Relaxed structures: Fd-3m ZnGa2O4(110) on Pa-3 PtAs2(110)

1 cell of ZnGa2O4(110) on 1 of PtAs2(110), with [1-10] along [001]; the film is strained by +1.9% and +1.9% in the plane and −1.3% along its normal. The learned potential PET-MAD placed the film on the substrate, for up to three pairs of terminations. DFT then relaxed up to 6 Å on each side of the interface, with the rest of the substrate held and the rest of the film rigid, and the same atoms of each slab alone.

The interface (44 As, 28 Ga, 56 O, 22 Pt and 14 Zn atoms), relaxed in r2SCAN+rVV10:
164
Lattice="5.9958 0 0 0 8.4793 0 0 0 57.6" pbc="T T F"
As 3.774 0.871 6.675
As 2.268 5.168 7.489
As 3.786 3.196 7.72
Pt 5.856 0.208 7.772
Pt 0.057 4.231 7.803
As 2.261 0.057 8.482
As 5.275 6.431 8.591
Pt 2.998 6.35 9.64
As 0.74 3.08 9.772
As 5.269 1.182 9.868
Pt 2.988 2.118 9.852
As 0.675 6.37 10.633
As 3.682 4.28 10.883
As 3.687 7.456 11.834
As 2.298 0.934 11.9
Pt 5.993 4.26 11.852
Pt 5.995 8.452 11.883
As 2.301 4.24 12.853
As 5.299 2.12 13.001
Pt 2.998 2.12 13.986
As 5.299 5.373 13.986
Pt 2.998 6.359 13.986
As 0.697 7.346 13.986
As 0.697 2.12 14.973
As 3.695 0 15.12
Pt 0 0 16.106
As 3.695 3.254 16.106
Pt 0 4.24 16.106
As 2.301 5.226 16.106
As 2.301 0 17.092
As 5.299 6.359 17.24
As 5.299 1.134 18.226
Pt 2.998 2.12 18.226
As 0.697 3.106 18.226
Pt 2.998 6.359 18.226
As 0.697 6.359 19.212
As 3.695 4.24 19.36
Pt 0 0 20.346
As 2.301 0.986 20.346
Pt 0 4.24 20.346
As 3.695 7.493 20.346
As 2.301 4.24 21.332
As 5.299 2.12 21.48
Pt 2.998 2.12 22.466
As 5.299 5.373 22.466
Pt 2.998 6.359 22.466
As 0.697 7.346 22.466
As 0.697 2.12 23.452
As 3.695 0 23.6
As 3.7 3.274 24.553
Pt 5.989 4.255 24.555
As 2.309 5.242 24.604
Pt 0.004 8.469 24.606
As 2.301 8.443 25.57
As 5.306 6.347 25.773
Pt 2.987 2.117 26.619
As 0.708 3.105 26.602
As 5.268 1.135 26.75
Pt 2.983 6.353 26.785
As 0.728 6.203 27.748
As 3.754 4.186 27.918
As 2.142 1.079 28.701
Pt 0.118 4.057 28.732
Pt 5.817 8.469 28.779
As 3.556 7.57 29.024
As 2.321 3.417 29.775
O 5.377 3.312 30.517
Ga 5.654 1.504 30.644
O 5.862 7.625 30.747
O 4.316 1.084 31.937
O 1.056 1.183 31.95
Zn 2.719 2.255 31.998
Zn 5.729 4.555 32.006
Ga 4.341 7.522 31.992
O 1.32 5.647 32.057
O 4.165 5.675 32.052
Ga 1.153 7.519 32.102
O 2.741 7.617 33.133
Ga 2.749 5.42 33.264
Ga 5.727 1.269 33.447
O 5.72 7.774 33.384
O 5.726 3.253 33.538
O 2.743 3.451 33.52
Zn 2.738 0.217 34.833
O 1.391 5.375 34.848
O 4.078 5.376 34.849
O 1.11 1.376 34.858
O 4.359 1.376 34.857
Ga 1.236 3.392 34.853
Ga 4.234 3.392 34.859
Zn 5.73 6.466 34.889
O 5.732 3.269 36.167
O 2.735 3.486 36.167
Ga 5.732 1.257 36.291
Ga 2.735 5.497 36.293
O 2.734 7.508 36.417
O 5.733 7.725 36.417
O 1.1 1.142 37.744
O 4.369 1.142 37.745
Zn 2.735 2.291 37.743
Zn 5.733 4.463 37.745
O 1.372 5.612 37.744
O 4.099 5.613 37.744
Ga 1.235 7.617 37.744
Ga 4.234 7.617 37.745
O 2.734 7.508 39.072
O 5.733 7.725 39.071
Ga 5.733 1.258 39.197
Ga 2.735 5.497 39.196
O 5.732 3.269 39.322
O 2.735 3.485 39.322
Zn 2.735 0.223 40.65
O 1.101 1.373 40.649
O 4.37 1.373 40.649
Ga 1.236 3.378 40.649
Ga 4.233 3.377 40.649
O 1.371 5.381 40.649
O 4.098 5.381 40.649
Zn 5.732 6.53 40.648
O 5.732 3.269 41.977
O 2.735 3.486 41.976
Ga 5.732 1.257 42.1
Ga 2.735 5.497 42.102
O 2.734 7.508 42.226
O 5.733 7.725 42.226
O 1.1 1.142 43.553
O 4.369 1.142 43.554
Zn 2.735 2.291 43.552
Zn 5.733 4.463 43.554
O 1.372 5.612 43.553
O 4.099 5.613 43.554
Ga 1.235 7.617 43.553
Ga 4.234 7.617 43.554
O 2.734 7.508 44.881
O 5.733 7.725 44.881
Ga 5.733 1.258 45.007
Ga 2.735 5.497 45.005
O 5.732 3.269 45.131
O 2.735 3.485 45.131
O 1.13 1.379 46.426
O 4.338 1.378 46.424
Ga 1.222 3.422 46.448
Ga 4.247 3.42 46.448
Zn 5.731 6.431 46.385
Zn 2.734 0.178 46.461
O 1.397 5.38 46.463
O 4.071 5.379 46.464
Ga 5.731 1.268 47.801
O 5.733 3.235 47.779
O 2.735 3.488 47.794
O 5.732 7.757 47.868
Ga 2.735 5.433 48.115
O 2.735 7.537 48.167
Zn 2.735 2.05 48.992
Ga 1.09 7.499 49.224
Ga 4.38 7.5 49.225
O 1.157 1.053 49.254
O 4.313 1.054 49.256
O 1.265 5.657 49.32
O 4.207 5.657 49.318
Zn 5.734 4.398 49.612
Ga 5.735 1.328 50.563
O 5.734 7.906 50.615
O 5.731 3.027 50.962

The strained slab of Fd-3m ZnGa2O4(110) alone (28 Ga, 56 O and 14 Zn atoms), relaxed in r2SCAN+rVV10:
98
Lattice="5.9958 0 0 0 8.4793 0 0 0 34.56" pbc="T T F"
O 5.751 3.019 6.967
O 5.75 7.898 7.31
Ga 5.75 1.32 7.364
Zn 5.75 4.381 8.325
O 1.278 5.647 8.621
O 4.226 5.647 8.621
O 1.167 1.052 8.675
O 4.337 1.052 8.675
Ga 1.106 7.49 8.7
Ga 4.398 7.49 8.7
Zn 2.752 2.033 8.949
Ga 2.752 5.428 9.817
O 2.752 7.533 9.76
Ga 5.75 1.261 10.125
O 2.752 3.481 10.138
O 5.75 7.749 10.058
O 5.75 3.233 10.151
Zn 2.751 0.172 11.467
O 1.145 1.373 11.504
O 4.358 1.372 11.504
Ga 1.24 3.414 11.482
Ga 4.263 3.414 11.482
O 1.415 5.373 11.468
O 4.088 5.373 11.468
Zn 5.749 6.428 11.538
O 5.749 3.263 12.799
O 2.752 3.48 12.798
Ga 5.749 1.252 12.922
Ga 2.752 5.492 12.924
O 2.751 7.503 13.048
O 5.749 7.72 13.048
O 1.117 1.136 14.375
O 4.386 1.136 14.376
Zn 2.751 2.285 14.374
Zn 5.75 4.457 14.376
O 1.388 5.607 14.375
O 4.116 5.607 14.375
Ga 1.252 7.612 14.375
Ga 4.251 7.612 14.376
O 2.751 7.503 15.703
O 5.749 7.72 15.702
Ga 5.75 1.252 15.828
Ga 2.751 5.492 15.827
O 5.749 3.263 15.953
O 2.752 3.48 15.953
Zn 2.752 0.218 17.28
O 1.118 1.368 17.28
O 4.386 1.367 17.28
Ga 1.253 3.372 17.28
Ga 4.25 3.372 17.28
O 1.388 5.376 17.28
O 4.114 5.376 17.28
Zn 5.749 6.525 17.279
O 5.749 3.263 18.608
O 2.752 3.48 18.607
Ga 5.749 1.252 18.731
Ga 2.752 5.492 18.733
O 2.751 7.503 18.857
O 5.749 7.72 18.857
O 1.117 1.136 20.184
O 4.386 1.136 20.185
Zn 2.751 2.285 20.183
Zn 5.75 4.457 20.185
O 1.388 5.607 20.184
O 4.116 5.607 20.185
Ga 1.252 7.612 20.184
Ga 4.251 7.612 20.185
O 2.751 7.503 21.512
O 5.749 7.72 21.512
Ga 5.75 1.252 21.638
Ga 2.751 5.492 21.636
O 5.749 3.263 21.762
O 2.752 3.48 21.762
Zn 5.748 6.425 23.016
Zn 2.751 0.173 23.093
O 1.147 1.374 23.056
O 4.355 1.372 23.055
Ga 1.239 3.416 23.079
Ga 4.264 3.415 23.079
O 1.414 5.375 23.094
O 4.087 5.373 23.095
Ga 5.748 1.262 24.432
O 5.75 3.23 24.41
O 2.751 3.483 24.425
O 5.749 7.752 24.499
Ga 2.751 5.428 24.746
O 2.752 7.531 24.798
Zn 2.752 2.045 25.623
O 1.174 1.048 25.885
O 4.33 1.049 25.887
O 4.224 5.652 25.949
Ga 1.107 7.494 25.855
Ga 4.397 7.495 25.856
O 1.282 5.651 25.951
Zn 5.751 4.392 26.243
Ga 5.752 1.323 27.194
O 5.75 7.901 27.246
O 5.748 3.022 27.593
